Relaxed point defects in Na7Nb8O24 (R3)

Each is one defect in a periodic cell, named by the atoms that it adds and removes. Nearby atoms may have rearranged, and its site needn't be the most stable one. Unless it was free, the lattice is the bulk crystal's, which may come from another functional.

One O vacancy (Na14Nb16O47), relaxed in r2SCAN:
77
Lattice="5.4975 9.5219 0 5.4975 -9.5219 0 21.99 12.6959 -9.1608" pbc="T T T"
O 25.956 5.912 -9.087
O 25.93 10.01 -9.059
O 31.368 10.014 -9.145
O 28.659 10.737 -9.058
O 25.069 12.681 -9.057
O 23.185 14.846 -9.085
O 28.686 14.844 -9.139
O 25.954 15.352 -9.068
O 27.796 17.47 -9.056
O 27.856 7.982 -9.019
O 23.22 10.595 -9.031
O 30.554 12.727 -9.028
Na 27.448 12.769 -8.794
Na 24.749 17.409 -8.786
Na 24.715 7.97 -8.685
Nb 19.115 11.054 -7.807
Nb 22.006 6.348 -7.736
Nb 24.724 11.169 -7.669
Nb 21.985 15.846 -7.707
O 21.715 4.694 -6.854
O 18.064 6.902 -6.87
O 20.851 2.072 -6.828
O 23.57 6.881 -6.82
O 20.744 7.386 -6.784
O 18.861 9.485 -6.818
O 24.383 9.546 -6.763
O 20.859 11.395 -6.823
O 20.776 16.961 -6.777
O 18.123 12.204 -6.721
Na 19.322 4.841 -6.636
O 23.66 12.31 -6.564
O 21.795 14.319 -6.576
Na 22.002 9.332 -6.465
Na 16.442 9.504 -6.427
Na 19.205 14.337 -6.399
Nb 21.807 12.459 -5.69
Nb 13.711 7.934 -5.415
Nb 19.208 7.894 -5.44
Nb 16.496 12.747 -5.415
O 20.362 3.711 -4.564
O 19.247 6.163 -4.593
O 14.929 -0.542 -4.506
O 16.875 1.641 -4.46
O 15.003 3.649 -4.55
O 12.238 4.228 -4.46
O 14.094 6.328 -4.494
O 12.186 8.501 -4.503
O 17.659 8.464 -4.531
O 14.946 9.027 -4.485
O 16.798 11.11 -4.503
Na 16.46 6.43 -4.175
Na 13.727 11.105 -4.192
Na 13.699 1.594 -4.129
Nb 10.981 0.023 -3.14
Nb 8.421 4.816 -3.081
Nb 13.753 4.808 -3.112
Nb 10.991 9.476 -3.121
O 7.813 3.195 -2.38
O 9.889 -4.285 -2.267
O 10.665 -1.61 -2.244
O 7.05 0.462 -2.175
O 12.563 0.525 -2.245
O 9.749 1.146 -2.243
O 13.428 3.167 -2.208
O 7.112 5.866 -2.199
O 10.606 7.921 -2.158
O 9.775 10.606 -2.215
O 9.929 5.159 -2.131
O 12.647 5.881 -2.071
Na 8.281 -1.563 -1.912
Na 5.476 3.14 -1.874
Na 11.072 3.114 -1.823
Na 8.208 8 -1.786
Nb 2.717 1.586 -0.854
Nb 5.482 -3.17 -0.83
Nb 8.277 1.567 -0.847
Nb 5.504 6.394 -0.839
